Relaxed structures: amorphous Ge20Si10Se40Te30

A learned potential made each cell by melting and quenching, and DFT then relaxed it at 0 K.

A cell of the glass, with its volume free (20 Ge, 40 Se, 10 Si and 30 Te atoms), relaxed in r2SCAN+rVV10:
100
Lattice="14.6764 0 0 0 14.6764 0 0 0 14.6764" pbc="T T T"
Se 2.312 1.396 0.045
Se 8.476 13.908 0.012
Ge 4.1 11.819 0.069
Se 9.97 1.071 0.277
Se 6.522 11.154 0.339
Se 10.332 11.344 0.987
Te 5.915 2.021 1.163
Te 13.339 2.83 1.256
Se 1.236 12.733 1.267
Ge 7.759 3.931 1.369
Si 0.961 10.467 1.388
Ge 12.724 6.49 1.617
Te 3.184 9.195 1.657
Te 6.402 6.135 1.899
Te 9.34 7.516 1.886
Se 0.357 6.845 2.042
Se 11.701 8.474 2.319
Se 11.855 4.477 2.526
Si 6.7 11.372 2.583
Se 12.575 13.691 2.755
Ge 9.06 11.788 2.948
Te 3.014 4.67 3.098
Si 14.546 12.575 3.119
Te 0.353 2.147 3.263
Se 14.449 10.318 3.328
Te 5.134 13.244 3.298
Te 9.034 3.5 3.608
Se 6.161 9.54 3.851
Te 9.221 14.223 3.882
Ge 5.363 5.066 4.065
Ge 8.356 8.65 4.12
Si 13.594 0.352 4.329
Te 6.575 2.754 4.647
Se 9.839 10.396 4.742
Se 0.572 13.572 5.035
Se 3.507 1.524 5.343
Te 2.113 5.453 5.642
Se 3.188 10.364 5.641
Te 6.676 13.658 5.584
Te 12.955 7.649 5.796
Te 11.97 1.31 5.964
Te 5.238 6.746 6.029
Te 8.086 6.866 5.996
Te 12.644 4.981 6.058
Se 0.786 8.443 6.072
Ge 10.679 13.584 6.148
Ge 2.639 3.149 6.824
Ge 4.442 14.56 6.916
Ge 7.654 1.355 7.341
Si 3.485 11.201 7.626
Se 13.919 11.475 7.551
Se 0.628 2.19 7.734
Te 6.978 9.65 7.724
Te 8.886 3.637 8.021
Si 0.478 9.587 8.028
Se 2.687 13.368 7.972
Se 9.061 14.197 7.987
Se 5.605 1.149 8.638
Se 5.554 11.634 8.573
Te 3.985 3.814 8.932
Te 12.398 4.744 8.852
Te 2.022 5.847 8.934
Se 10.667 10.856 8.98
Se 2.359 9.982 9.235
Ge 0.221 3.965 9.262
Ge 11 2.288 9.376
Si 12.889 10.673 9.405
Se 13.751 8.548 9.532
Te 7.12 5.47 9.621
Se 13.313 0.257 9.76
Ge 7.535 8.95 10.196
Te 5.289 7.669 10.727
Te 9.265 7.096 10.827
Se 2.119 0.04 11.084
Ge 10.051 11.097 11.28
Se 13.698 11.591 11.344
Ge 0.03 1.029 11.544
Se 7.679 10.971 11.477
Si 12.624 13.578 11.511
Se 11.149 3.351 11.677
Te 0.305 3.562 11.817
Se 10.399 13.405 11.826
Se 7.681 1.687 11.86
Se 4.331 3.028 12.298
Te 11.084 9.157 12.63
Si 3.304 1.075 12.723
Se 3.555 10.46 12.71
Te 4.999 13.804 12.69
Ge 9.483 2.532 13.086
Se 2.033 6.903 13.156
Se 13.529 14.653 13.317
Te 5.623 7.136 13.437
Ge 6.802 0.614 13.778
Se 12.861 6.308 13.887
Si 3.509 8.532 13.875
Se 8.933 4.628 14.129
Se 14.469 9.861 14.227
Ge 0.152 7.525 14.433
Ge 8.918 9.632 14.472
Ge 3.727 3.493 14.659

A cell of the glass, with its volume free (20 Ge, 40 Se, 10 Si and 30 Te atoms), relaxed in r2SCAN+rVV10:
100
Lattice="14.8272 0 0 0 14.8272 0 0 0 14.8272" pbc="T T T"
Si 10.703 2.999 0.415
Se 1.328 8.052 0.511
Te 7.096 2.481 0.72
Ge 8.321 12.026 0.8
Te 3.701 1.357 1.279
Se 1.149 1.249 1.356
Se 12.428 1.884 1.367
Ge 4.141 13.603 1.436
Se 14.48 5.087 1.496
Se 6.965 10.298 1.751
Se 13.532 10.413 1.825
Te 5.391 4.394 1.914
Ge 11.122 10.192 1.895
Se 9.135 3.579 1.994
Te 1.971 12.36 2.004
Se 9.35 13.615 2.253
Te 6.851 6.63 2.406
Si 13.042 3.693 2.631
Se 10.275 8.141 2.656
Si 1.104 14.497 3.006
Ge 12.467 7.117 3.277
Se 5.65 13.667 3.261
Se 11.283 4.851 3.431
Te 13.588 13.669 3.395
Se 2.261 4.138 3.692
Ge 6.099 11.383 3.697
Te 10.329 11.865 3.799
Te 3.328 6.454 4.047
Se 4.201 9.928 4.081
Te 5.983 2.495 4.58
Te 14.399 2.801 4.592
Se 0.458 9.07 4.611
Te 2.344 0.181 5.208
Te 12.697 0.748 5.231
Ge 3.384 2.553 5.162
Se 8.356 5.559 5.243
Si 1.72 7.512 5.715
Te 7.708 11.136 5.714
Te 11.612 7.879 5.791
Te 9.169 0.722 6.157
Ge 6.193 4.844 6.239
Si 3.747 10.361 6.276
Te 6.434 0.258 6.406
Ge 0.179 10.508 6.496
Se 0.505 5.89 6.706
Se 2.068 11.9 6.685
Se 13.201 12.031 6.676
Te 11.785 3.909 7.235
Ge 9.32 4.876 7.289
Se 3.019 8.46 7.345
Se 3.381 3.427 7.417
Ge 13.401 7.1 7.466
Te 5.602 11.417 7.564
Se 7.414 3.425 8.076
Te 10.094 9.763 8.065
Se 0.25 1.242 8.268
Se 14.413 9.192 8.53
Ge 12.439 10.711 8.54
Si 9.711 0.32 8.6
Si 2.4 1.856 8.748
Se 11.91 14.54 8.723
Se 3.723 14.82 8.982
Se 9.169 6.424 9.084
Te 12.78 5.354 9.319
Te 5.055 6.367 9.347
Te 8.104 13.458 9.618
Ge 7.247 5.162 9.758
Se 9.66 2.058 10.113
Ge 9.569 11.355 10.098
Se 2.532 11.46 10.354
Si 0.264 1.555 10.544
Ge 11.599 0.851 10.829
Se 2.095 2.908 10.769
Ge 2.688 13.765 10.895
Te 12.05 11.492 11
Se 13.223 2.518 11.4
Se 1.561 8.27 11.402
Ge 4.879 7.634 11.739
Se 0.523 14.411 11.675
Te 7.922 10.275 11.788
Te 9.282 7.893 11.914
Se 7.56 4.348 11.953
Ge 2.069 10.357 12.419
Se 4.4 14.368 12.431
Ge 7.013 6.612 12.627
Se 14.798 5.227 12.753
Te 11.248 14.234 12.965
Te 3.909 5.638 13.343
Ge 1.673 6.825 13.286
Se 0.021 11.076 13.45
Te 9.441 1.394 13.733
Se 11.336 4.734 13.841
Se 7.252 13.2 13.862
Se 12.592 7.904 14.145
Te 4.122 10.259 14.063
Ge 4.906 12.742 14.092
Si 13.326 5.711 14.425
Se 10.156 10.833 14.645
Te 8.252 7.24 14.797
Si 14.307 9.277 14.798

A cell of the glass, with its volume free (20 Ge, 40 Se, 10 Si and 30 Te atoms), relaxed in r2SCAN+rVV10:
100
Lattice="14.8535 0 0 0 14.8535 0 0 0 14.8535" pbc="T T T"
Te 12.644 9.62 0.013
Se 11.833 7.183 0.287
Si 5.593 10.121 0.39
Te 5.523 14.617 0.361
Te 10.144 13.182 0.609
Se 3.294 5.855 0.843
Ge 14.069 6.559 0.774
Se 3.55 10.832 0.926
Se 9.632 4.523 1.187
Te 14.138 0.171 1.435
Ge 7.296 4.411 1.632
Se 14.693 4.402 1.69
Te 4.294 1.801 1.829
Ge 12.05 1.597 1.869
Te 10.997 10.812 2.017
Se 6.735 10.042 2.348
Se 6.934 6.633 2.428
Ge 1.584 5.838 2.515
Te 10.011 0.198 2.602
Te 0.32 8.099 2.567
Te 1.939 13.418 3.051
Ge 4.509 10.779 3.292
Te 5.888 13.221 3.372
Te 6.564 2.685 3.462
Ge 3.939 0.036 3.821
Te 14.295 11.262 3.799
Ge -0.001 0.106 3.917
Te 12.616 3.05 4.047
Te 11.59 8.023 4
Se 2.952 5.134 4.328
Te 9.143 12.088 4.529
Ge 7.859 6.258 4.592
Te 0.96 2.359 4.751
Te 9.023 3.904 4.915
Se 2.581 8.616 5.093
Ge 12.641 10.012 5.374
Se 13.194 14.035 5.44
Te 9.291 8.151 5.586
Ge 1.056 10.395 5.73
Ge 12.025 1.236 5.899
Te 3.291 1.342 5.95
Ge 1.999 6.496 6.037
Ge 7.001 12.781 6.042
Se 9.66 0.757 6.104
Te 6.195 10.227 6.38
Te 2.54 12.388 6.538
Te 6.133 6.091 6.557
Te 10.837 11.425 6.606
Se 14.664 5.938 6.783
Ge 7.65 4.074 7.184
Se 14.191 9.566 7.155
Te 6.399 1.845 7.639
Ge 4.369 11.178 7.921
Te 12.634 2.558 8.021
Se 3.061 5.824 8.085
Ge 8.622 0.634 8.321
Se 0.734 14.807 8.524
Se 9.208 4.876 8.834
Si 0.907 5.978 8.816
Se 3.515 9.131 8.798
Te 8.125 12.911 8.915
Se 12.015 13.457 9.286
Ge 13.454 0.529 9.397
Te 8.573 9.471 9.5
Te 5.431 13.017 9.568
Se 0.416 11.545 9.656
Se 0.158 4.271 10.134
Se 0.283 7.673 10.219
Ge 1.67 9.589 10.172
Se 9.688 1.354 10.347
Se 3.231 2.255 10.32
Si 8.941 3.496 10.633
Ge 1.503 0.622 10.654
Se 6.452 8.732 10.729
Se 12.076 9.847 10.666
Se 6.733 3.631 11.149
Ge 12.138 12.157 11.316
Si 2.053 3.868 11.415
Si 9.969 9.995 11.543
Te 14.103 1.344 11.762
Si 1.077 12.058 11.776
Se 3.343 5.695 11.926
Se 2.61 13.762 11.905
Se 10.28 4.567 12.184
Se 9.951 12.185 12.278
Se 2.211 10.192 12.429
Se 5.211 0.949 12.943
Si 7.081 9.214 12.852
Si 6.776 2.572 13.182
Se 9.27 8.597 13.197
Te 13.875 12.592 13.202
Se 1.474 3.255 13.548
Se 0.265 6.836 13.513
Se 6.655 11.347 13.583
Si 2.047 5.471 13.828
Se 8.682 1.546 13.887
Si 10.044 3.348 14.129
Se 5.661 8.055 14.175
Se 6.028 4.294 14.499
Se 12.178 2.734 14.571

A cell of the glass, with its volume free (20 Ge, 40 Se, 10 Si and 30 Te atoms), relaxed in r2SCAN+rVV10:
100
Lattice="14.771 0 0 0 14.771 0 0 0 14.771" pbc="T T T"
Te 6.897 7.309 0.046
Te 14.23 5.346 0.073
Ge 13.814 7.907 0.099
Se 9.421 10.093 0.267
Se 1.181 8.93 0.393
Se 12.854 11.786 0.5
Se 1.412 12.671 0.861
Te 4.525 0.495 1.116
Se 0.32 1.441 1.126
Si 11.422 10.264 1.378
Ge 1.825 5.969 1.653
Ge 2.072 14.707 1.831
Se 6.619 3.671 1.975
Se 12.385 8.27 1.956
Se 7.581 13.026 2.1
Si 8.67 11.025 2.223
Te 11.673 2.698 2.337
Ge 7.046 6.012 2.279
Te 9.364 0.104 2.358
Se 9.357 6.591 2.493
Ge 1.212 9.057 2.811
Te 2.403 3.525 2.997
Si 1.634 11.949 3.009
Se 7.004 9.693 3.059
Se 3.225 10.298 3.112
Ge 13.87 1.535 3.172
Se 10.638 11.078 3.382
Se 14.567 10.746 3.675
Se 0.963 6.941 3.756
Te 13.084 13.935 4.005
Se 2.036 13.931 4.113
Te 5.35 6.63 4.173
Si 11.214 3.621 4.646
Si 9.727 6.062 4.677
Ge 4.158 4.393 4.816
Se 9.109 0.384 4.876
Te 0.387 3.028 4.914
Se 8.973 3.907 4.94
Se 11.991 5.751 4.904
Se 5.382 12.875 4.983
Ge 6.619 10.836 5.118
Se 5.486 2.432 5.154
Ge 11.375 0.179 5.639
Se 12.271 9.103 5.919
Se 8.645 7.35 6.206
Se 12.178 2.36 6.304
Se 4.998 9.583 6.308
Te 8.881 11.453 6.337
Ge 4.109 11.778 6.71
Te 2.76 5.028 6.929
Ge 10.099 9.142 6.86
Te 1.572 12.098 6.936
Se 0.856 8.137 7.17
Si 5.773 2.646 7.411
Si 13.535 8.584 7.808
Te 11.86 13.53 7.791
Se 7.164 4.372 7.909
Te 2.319 0.784 8.119
Te 6.591 0.434 8.21
Ge 3.635 3.031 8.364
Se 12.389 6.738 8.652
Ge 1.37 10.035 8.751
Se 14.55 3.702 8.938
Se 4.899 12.032 8.943
Te 5.731 7.562 8.959
Se 13.723 10.321 9.229
Ge 4.346 14.332 9.256
Te 8.088 10.959 9.447
Te 10.059 8.986 9.451
Te 9.91 14.525 9.54
Si 6.166 5.24 9.803
Si 13.814 5.584 10.035
Te 10.712 2.5 10.136
Te 4.171 4.007 10.734
Te 14.002 0.124 11.049
Se 0.715 6.733 11.02
Ge 14.023 2.774 11.099
Se 7.763 5.567 11.386
Te 5.298 8.641 11.451
Se 12.433 4.581 11.629
Te 2.664 10.343 11.564
Ge 11.608 14.018 11.588
Se 11.292 11.689 11.673
Te 3.904 14.646 11.77
Te 7.705 9.959 12.035
Se 7.441 1.606 12.125
Te 0.545 12.092 12.105
Si 9.666 2.028 12.454
Se 1.13 2.953 12.508
Te 5.845 12.774 12.477
Ge 1.516 5.347 12.912
Se 12.762 8.634 12.87
Ge 7.404 3.849 12.981
Ge 13.138 10.978 13.043
Se 10.73 0.318 13.528
Te 4.28 10.982 13.84
Se 9.631 3.773 13.911
Te 4.388 6.287 14.179
Se 3.891 2.381 14.305
Ge 5.561 4.031 14.654

A cell of the glass, with its volume free (20 Ge, 40 Se, 10 Si and 30 Te atoms), relaxed in r2SCAN+rVV10:
100
Lattice="14.674 0 0 0 14.674 0 0 0 14.674" pbc="T T T"
Se 5.25 13.572 0.048
Ge 2.431 5.293 0.087
Se 3.723 10.19 0.306
Si 6.062 5.804 0.352
Se 7.782 4.322 0.568
Se 12.488 8.01 0.734
Ge 4.49 1.12 0.817
Ge 12.045 3.362 0.818
Se 8.302 0.79 1.178
Ge 6.6 2.451 1.457
Se 13.936 4.646 1.521
Se 0.906 11.973 1.619
Se 2.678 3.462 1.999
Se 1.518 7.653 2.136
Te 14.259 0.839 2.246
Se 5.05 6.644 2.226
Ge 2.946 11.019 2.454
Te 10.874 13.337 2.558
Te 9.195 7.074 2.73
Ge 13.882 8.15 2.693
Te 3.282 0.489 3.048
Te 10.618 3.051 2.981
Te 10.13 9.66 2.957
Te 7.65 11.031 3.055
Ge 4.305 4.606 3.257
Ge 11.959 0.867 3.467
Te 4.536 12.757 3.696
Te 6.3 3.141 3.958
Te 2.595 8.964 4.034
Te 13.658 10.352 4.105
Ge 8.989 12.893 4.258
Se 13.147 6.588 4.352
Se 0.437 3.149 5.048
Te 7.331 0.046 5.149
Se 3.434 5.428 5.34
Te 9.381 6.255 5.34
Te 0.419 14.175 5.726
Ge 13.401 8.43 5.837
Te 12.04 0.608 6.053
Te 2.396 12.183 6.127
Te 7.975 8.482 6.187
Si 2.308 3.67 6.281
Se 9.996 12.328 6.373
Se 3.511 1.8 6.85
Ge 13.53 2.645 6.784
Se 12.155 4.581 6.9
Te 0.995 8.291 7.133
Te 14.38 11.887 7.085
Ge 7.983 13.321 7.223
Te 11.536 9.091 7.55
Te 4.555 8.567 7.749
Se 6.608 11.438 7.794
Se 6.688 5.22 8.01
Si 6.777 7.486 8.131
Se 1.748 4.416 8.369
Si 2.766 2.441 8.937
Si 11.25 4.222 8.95
Se 9.383 2.842 9.016
Ge 13.821 1.971 9.188
Se 7.789 14.433 9.332
Se 10.201 6.193 9.414
Si 8.365 4.825 9.528
Te 0.128 7.246 9.516
Te 12.153 14.618 9.473
Ge 12.914 8.966 9.736
Se 1.215 1.054 9.941
Ge 7.441 12.117 9.923
Se 2.291 10.468 10.089
Se 4.102 14.051 10.07
Se 4.564 2.962 10.248
Se 7.655 8.257 10.158
Ge 4.293 9.188 10.227
Te 9.931 11.343 10.336
Se 13.477 11.225 10.402
Se 12.866 3.73 10.499
Ge 3.347 12.182 11.317
Se 7.439 4.794 11.612
Se 4.278 7.172 11.551
Ge 4.6 1.081 11.714
Si 6.575 6.936 11.727
Te 10.782 0.711 11.791
Te 5.721 10.965 11.782
Te 11.686 8.261 11.952
Se 6.912 1.263 12.404
Ge 10.42 12.877 12.422
Ge 13.161 10.323 12.585
Se 14.621 6.164 12.836
Se 1.198 4.09 13.001
Se 1.915 12.942 13.019
Se 0.518 9.404 13.46
Te 2.799 1.57 13.553
Se 4.627 4.766 13.638
Se 8.417 12.516 13.701
Se 11.161 4.893 13.904
Se 12.127 12.004 13.91
Te 7.251 7.82 14.017
Si 7.228 14.43 14.116
Si 1.724 11.092 14.347
Te 12.856 1.055 14.549
Si 13.096 5.981 14.543

A cell of the glass, with its volume free (20 Ge, 40 Se, 10 Si and 30 Te atoms), relaxed in r2SCAN+rVV10:
100
Lattice="14.7096 0 0 0 14.7096 0 0 0 14.7096" pbc="T T T"
Te 3.557 3.628 0.234
Te 14.471 5.733 0.195
Se 5.292 14.581 0.294
Te 12.756 8.624 0.358
Si 2.137 10.891 0.502
Te 0.156 3.035 0.682
Te 8.736 7.974 0.922
Te 12.24 2.666 1.533
Se 2.015 12.86 1.639
Te 9.261 0.046 1.726
Ge 4.635 1.728 1.705
Se 1.751 9.148 1.896
Ge 2.812 5.646 2.049
Se 4.982 6.947 2.033
Se 11.605 11.166 2.017
Te 6.747 2.589 2.815
Te 13.892 6.494 2.779
Te 5.443 10.841 2.915
Ge 3.865 8.75 3.034
Se 2.735 1.144 3.088
Ge 10.676 13.038 3.165
Ge 12.135 4.594 3.275
Si 9.326 7.381 3.278
Te 9.551 4.868 3.465
Se 3.792 4.393 4.131
Se 11.142 8.469 4.235
Se 12.366 14.419 4.268
Se 0.235 2.745 4.615
Se 7.637 8.219 4.566
Se 14.267 11.127 4.692
Se 5.9 14.323 4.773
Te 8.928 12.193 4.92
Si 3.722 0.313 4.959
Ge 5.067 12.06 5.138
Se 2.735 12.832 5.141
Se 2.883 8.235 5.158
Ge 9.382 9.644 5.361
Si 2.172 3.472 5.555
Te 12.951 4.051 5.716
Si 13.365 12.978 5.696
Ge 3.816 6.137 5.839
Se 3.341 1.772 6.662
Se 0.164 14.383 6.783
Te 6.131 5.859 6.893
Ge 13.827 10.344 6.911
Te 9.864 0.675 7.138
Se 1.993 5.148 7.09
Se 13.391 8.074 7.225
Se 5.4 10.799 7.151
Te 9.991 5.296 7.319
Se 12.141 11.97 7.361
Ge 1.751 12.755 7.41
Te 8.195 2.83 7.887
Te 9.465 9.652 7.944
Te 12.211 1.665 8.006
Ge 11.102 7.641 8.042
Se 1.186 10.587 8.099
Se 6.817 14.33 8.2
Ge 5.253 12.62 8.687
Se 13.928 5.256 8.984
Se 3.134 13.64 9.078
Ge 4.752 5.765 9.467
Te 6.653 7.607 9.541
Ge 10.118 3.766 9.559
Se 2.928 7.703 9.64
Si 7.588 13.779 10.296
Ge 12.819 0.618 10.396
Se 9.773 13.073 10.42
Se 0.246 1.783 10.536
Se 11.082 7.543 10.501
Si 13.018 6.414 10.741
Te 13.773 12.888 10.7
Si 14.511 3.976 10.799
Se 6.087 12.105 10.832
Te 8.327 5.204 11.436
Si 1.79 6.939 11.467
Se 14.452 7.985 11.511
Ge 3.734 9.483 11.554
Se 7.595 0.864 11.705
Se 1.821 4.652 11.672
Te 5.707 4.301 11.864
Se 12.761 4.605 12.142
Se 11.486 1.526 12.167
Ge 9.73 14.656 12.211
Te 6.194 8.345 12.273
Te 8.773 9.677 12.404
Te 11.905 10.313 12.92
Ge 0.221 13.076 13.044
Se 2.231 14.393 12.957
Se 2.912 7.774 13.224
Se 0.596 10.747 13.535
Te 9.334 3.822 13.721
Te 7.797 11.623 14.137
Se 4.172 11.203 14.181
Ge 9.687 13.379 14.292
Te 10.852 6.58 14.607
Ge 11.814 12.273 14.635
Si 3.418 13.379 14.622
Te 6.604 3.945 14.666
Se 13.489 13.984 14.696
